Crystal record: La4SeS3Po2 (Cm)

This crystal was modelled from La2S2Po (P-3m1; itself a constructed crystal) by replacing 25% of the S by Se in an ordered pattern.

Method
We optimised the atoms and lattice with plane-wave PBEsol in our DFT code, keeping the symmetry. We then ran the hybrid HSE06 (VASP) on the result. For comparison we relaxed it with r2SCAN (our DFT code).

Computing times, on virtual CPUs of a shared AMD EPYC server
Method | k-points | One run
PBEsol (our DFT code) | 5×5×5 | 3.8 min on 1 CPU
r2SCAN (our DFT code) | 5×5×5 | 3 min on 1 CPU
HSE06 (VASP) | 3×3×3 | not given
Hartree-Fock (our DFT code) | 3×3×3 | 9 min on 2 CPUs
One run is the wall time to compute the 10-atom cell from scratch, at fixed geometry with those k-points, plus any analysis of its bands, orbitals and charges, which differs between methods.

The formation energy's elemental references include the S8 molecule. Spin-orbit coupling splits the 6p bands of Po by 2 eV or more, so the gaps, masses and densities of states of a method without it are rough.

Structure
The crystal is monoclinic (Cm). Its primitive cell in fractional coordinates:
a, b, c = 4.741, 8.23, 9.161 Å; α, β, γ = 116.7°, 75°, 90°
Se 0.3199 0.015 0.3602
S 0.8172 0.5151 0.3657
S 0.6822 0.9836 0.6356
S 0.181 0.4862 0.6381
La 0.1332 0.1983 0.7337
La 0.6355 0.6997 0.7291
La 0.8661 0.792 0.2679
La 0.3645 0.3103 0.2709
Po 0.9997 0.0012 0.0005
Po 0.5008 0.4986 0.9984

Properties
Method | Band gap (eV) | Formation energy (eV/atom) | Volume per atom (Å³) | Mean static permittivity
PBEsol | 1.52 | −1.901 | 30.57 | 16.5
HSE06 | 2.25 | n/a | n/a | n/a
r2SCAN | 1.91 | −2.215 | 32.04 | 16.0

In PBEsol the gap is indirect; the valence edge is mainly Po p and S p; the conduction edge is mainly La d. Hartree-Fock typically makes a semiconductor's gap 5.9 eV too wide. Hartree-Fock in our DFT code disagrees on the band gap, giving 7.60 eV.

Stability
At 0 K, PBEsol finds no imaginary vibration at the zone centre. Its PBEsol energy of mixing from La2S2Po and La2Se2Po in the P-3m1 structure is +6 meV/atom.